Relaxed surfaces of KRbSi4O9 (P-1)

Miller indices refer to the conventional cell with roughly a = 14.9 Å, b = 14.8 Å, c = 5.0 Å, alpha = 80.5°, beta = 79.9°, gamma = 88.4°. A slab's termination, or an adsorbate's site, needn't be the most stable one. Unless it was free, the lattice is the bulk crystal's, which may come from another functional.

A (100) slab (4 K, 36 O, 4 Rb and 16 Si atoms), relaxed in r2SCAN:
60
Lattice="5.0218 0 0 -2.4514 14.5857 0 0 0 31.8473" pbc="T T F"
K -0.003 12.662 8.303
O 2.546 12.849 8.822
Rb 2.448 4.143 9.251
O -0.03 4.669 10.14
Si 2.386 12.879 10.392
O 0.848 13.354 10.753
O 2.634 11.413 11.061
O -1.64 13.934 11.159
Si -0.108 3.947 11.542
Rb 0.079 7.707 11.616
O 0.956 2.707 11.692
O 3.436 3.275 11.742
O 2.605 8.836 11.852
Si -0.191 13.907 11.869
O 2.668 0.816 12.307
Si 2.398 10.335 12.266
Si 2.323 2.372 12.49
O 0.167 4.973 12.772
O 0.87 10.547 12.853
O -0.167 12.968 13.175
O -1.644 10.781 13.519
Si -0.181 11.436 13.699
O 2.247 2.727 14.058
Si -0.133 5.478 14.3
O 0.075 7.025 14.443
K 2.581 8.001 14.585
O 3.349 5.051 14.683
Si 2.298 3.916 15.159
O 0.842 4.606 15.298
O 0.179 11.473 15.268
O 2.041 10.16 16.549
O 2.704 3.293 16.579
Si 0.585 10.85 16.688
O -0.465 9.715 17.164
K 0.303 6.764 17.262
O 2.809 7.741 17.404
Si 3.016 9.288 17.548
O 0.637 12.039 17.789
Si 3.065 3.329 18.148
O -0.494 3.985 18.328
O 3.05 1.798 18.672
O 2.014 4.219 18.994
O 2.717 9.792 19.075
Si 0.561 12.394 19.358
O 0.216 13.95 19.54
Si 0.485 4.431 19.581
Si 3.075 0.859 19.978
O 0.278 5.93 19.995
O -0.552 11.49 20.105
Rb 2.804 7.059 20.231
O 1.928 12.059 20.155
Si 2.992 10.819 20.305
O 4.524 0.832 20.688
O 0.249 3.353 20.786
O 2.036 1.412 21.095
Si 0.497 1.887 21.455
O 2.914 10.097 21.708
Rb 0.436 10.622 22.596
O 0.338 1.917 23.025
K 2.887 2.103 23.544

A (010) slab (4 K, 36 O, 4 Rb and 16 Si atoms), relaxed in r2SCAN:
60
Lattice="5.0218 0 0 -2.3543 14.5454 0 0 0 31.7957" pbc="T T F"
K -0.097 12.468 8.354
O 2.456 12.844 8.833
Rb 2.676 3.688 9.239
O 0.124 4.292 10.106
Si 2.304 12.778 10.402
O 0.763 13.209 10.804
O 2.57 11.265 10.959
O -1.723 13.78 11.237
Rb -0.025 7.483 11.466
Si 0.224 3.689 11.56
O 2.51 8.636 11.598
O 4.196 2.457 11.832
O 1.714 3.05 11.796
Si -0.277 13.702 11.949
Si 2.31 10.111 12.088
O 2.47 0.609 12.503
Si 2.806 2.169 12.604
O -0.032 4.814 12.711
O 0.778 10.31 12.668
O -0.266 12.684 13.196
O 3.286 10.474 13.375
Si -0.271 11.116 13.592
O 2.854 2.586 14.16
Si 0.263 5.367 14.222
O 0.052 6.916 14.332
K 2.586 7.87 14.52
O 1.806 4.965 14.625
Si 2.844 3.851 15.17
O -0.704 4.514 15.246
O 0.129 10.997 15.152
O 3.252 9.851 16.55
O 2.42 3.368 16.644
Si -0.296 10.514 16.625
O 0.743 9.4 17.17
K -0.038 6.495 17.276
O 2.496 7.449 17.464
Si 2.286 8.998 17.574
O -0.305 11.779 17.636
Si 2.819 3.248 18.204
O 4.285 3.89 18.421
O 2.815 1.68 18.599
O 1.77 4.055 19.127
O 2.581 9.55 19.085
Si -0.258 12.195 19.192
O 0.078 13.755 19.293
Si 0.238 4.254 19.707
Si 2.825 0.662 19.846
O 0.834 11.315 20
O -1.648 11.907 19.964
O 0.038 5.729 20.197
Si 2.324 10.676 20.236
Rb 2.574 6.882 20.33
O 4.272 0.585 20.559
O -0.021 3.1 20.837
O 1.786 1.156 20.992
Si 0.245 1.587 21.394
O 2.424 10.072 21.69
Rb -0.128 10.677 22.557
O 0.093 1.52 22.963
K 2.646 1.896 23.442

A (011) slab (12 K, 108 O, 12 Rb and 48 Si atoms), relaxed in r2SCAN with the first 74 atoms held:
180
Lattice="14.7879 0 0 -0.5525 14.8001 0 0 0 30.8178" pbc="T T F"
O 10.725 0.07 12.288
Rb 11.339 5.944 12.431
O 12.773 3.084 12.486
O 12.509 8.619 12.627
O 7.04 3.39 12.818
Si 11.256 9.643 12.811
O 1.839 3.357 12.994
O 0.326 8.929 12.956
Si 5.697 2.642 13.139
O 9.913 8.895 13.132
O 4.444 3.666 13.323
Rb 5.614 6.341 13.519
O 4.18 9.201 13.464
O 6.228 12.216 13.662
Si 10.691 0.291 13.92
Si 2.986 4.103 13.909
O 2.819 5.663 13.946
K 9.128 12.034 13.855
O 11.702 10.749 13.954
Si 12.409 2.948 14.086
K -0.025 5.263 14.224
O 11.299 1.763 14.261
O 9.22 0.123 14.44
O 5.851 1.747 14.51
Si 0.474 9.314 14.522
O 11.171 13.962 14.531
O 11.901 4.321 14.653
O 13.814 2.418 14.764
O 1.946 9.906 14.754
Si 3.553 9.899 14.784
O 14.173 10.43 14.941
O 4.027 11.441 14.901
Si 5.262 12.476 14.937
O 4.714 13.989 14.898
Rb 8.714 2.906 15.052
Si 12.633 10.779 15.279
O 2.827 3.479 15.423
O 0.244 7.968 15.394
Si 5.226 0.668 15.539
Rb 9.145 8.541 15.766
O 13.832 0.006 15.917
O 3.686 1.016 15.877
O 12.592 12.258 15.919
Si 12.044 13.771 15.88
Si 14.306 1.548 16.033
O 1.125 1.54 16.064
O 4.045 9.029 16.054
O 5.958 7.126 16.165
Si 2.597 2.133 16.296
O 12.008 9.699 16.307
O 6.136 12.285 16.287
O 8.639 11.323 16.378
K 3.096 6.184 16.594
O 6.56 9.684 16.557
Si 5.45 8.499 16.732
O 6.156 0.698 16.864
O 0.252 5.784 16.872
Si 0.085 7.344 16.909
Si 7.168 11.156 16.898
K 8.179 14.213 16.963
O 11.078 14.031 17.156
Rb 12.245 5.106 17.299
O 13.679 2.245 17.353
O 13.415 7.78 17.494
O 7.946 2.551 17.686
Si 12.162 8.805 17.678
O 1.232 8.09 17.824
O 2.745 2.518 17.861
Si 6.603 1.803 18.007
O 10.819 8.057 18
O 5.35 2.828 18.191
O 5.086 8.363 18.332
Rb 6.52 5.503 18.387
O 7.134 11.377 18.53
O 11.804 2.468 7.842
O 14.459 3.312 8.07
O 2.347 3.436 8.057
Si 0.975 4.25 8.145
O 0.966 5.782 8.216
Si 12.855 3.6 8.442
O 12.466 5.085 8.496
Rb 3.72 7.618 8.551
K 13.684 7.219 8.75
O 5.468 12.785 8.944
K 8.088 12.839 8.904
O 4.352 5.1 9.009
O 10.434 11.476 9.138
O 1.08 10.505 9.249
Si 11.082 2.008 9.266
Si 3.479 3.845 9.254
O 4.365 2.514 9.608
O 11.286 0.444 9.698
O 9.746 2.643 9.702
O 13.152 11.349 9.783
Rb 7.179 3.629 9.922
O 12.62 2.766 9.988
O 2.932 12.387 9.965
Si 4.4 13.167 10.007
O 3.926 14.749 10.012
Si -0.266 10.646 10.24
Si 11.547 11.586 10.226
O 2.355 3.985 10.511
Si 2.055 11.159 10.465
O 14.118 9.106 10.609
Rb 8.555 9.765 10.631
Si 4.2 1.328 10.722
O 11.609 13.061 10.978
O 0.226 2.545 11.101
Si 11.272 14.6 11.109
O 4.61 7.968 11.174
O 3.013 10.072 11.196
O 2.676 1.479 11.305
Si 13.46 2.232 11.319
O 11.205 10.519 11.438
O 0.67 11.448 11.354
O 13.174 0.662 11.478
Si 1.778 2.807 11.485
O 7.609 12.226 11.48
K 2.176 6.711 11.619
O 4.971 12.969 11.558
O 5.658 10.408 11.699
O 14.147 6.703 11.801
Si 4.383 9.379 11.826
O 5.28 1.592 11.92
Si 13.968 8.251 12.007
Si 6.152 11.943 12.019
K 7.732 0.115 12.262
K 10.127 11.332 18.556
Si 3.89 3.196 18.811
Si 11.155 14.304 18.799
O 12.578 9.855 18.898
Si 13.476 2.068 18.992
O 3.712 4.743 19.017
O 12.201 1.039 19.119
K 0.895 4.735 19.199
Si 1.293 8.639 19.332
O 4.685 10.785 19.34
O 12.335 13.278 19.26
O 9.698 14.021 19.338
O 6.654 0.928 19.38
O 2.401 -0.001 19.464
Si 4.399 9.214 19.499
O 0.395 9.968 19.513
O 0.058 1.375 19.622
O 13.249 3.479 19.644
O 2.845 8.902 19.716
Si 6.034 11.647 19.709
O 5.697 13.186 19.84
Si 13.659 10.118 20.096
Rb 9.304 1.682 20.187
O 3.741 2.34 20.208
O 0.716 7.462 20.307
Si 1.016 0.288 20.353
Si 3.337 0.801 20.577
Si 5.76 14.66 20.592
O 5.239 8.68 20.83
O 13.381 11.498 20.806
Si 12.906 13.08 20.811
Rb 10.68 7.817 20.896
O -0.413 13.86 20.853
O 4.707 0.097 21.035
O 8.113 8.804 21.116
O 6.573 11.003 21.12
O 13.494 8.933 21.21
O 1.991 0.942 21.569
Si 14.38 7.602 21.564
Si 6.777 9.439 21.552
O 6.873 14.771 21.68
O 13.507 6.347 21.809
K 9.219 13.408 21.914
O 11.838 13.462 21.874
K 4.174 4.227 22.067
Rb 14.139 3.829 22.266
O 5.392 6.362 22.322
Si 5.004 7.847 22.376
O 2.105 5.665 22.602
Si 2.096 7.197 22.673
O 3.4 8.134 22.748
O 0.724 8.011 22.76
O 6.055 8.979 22.976
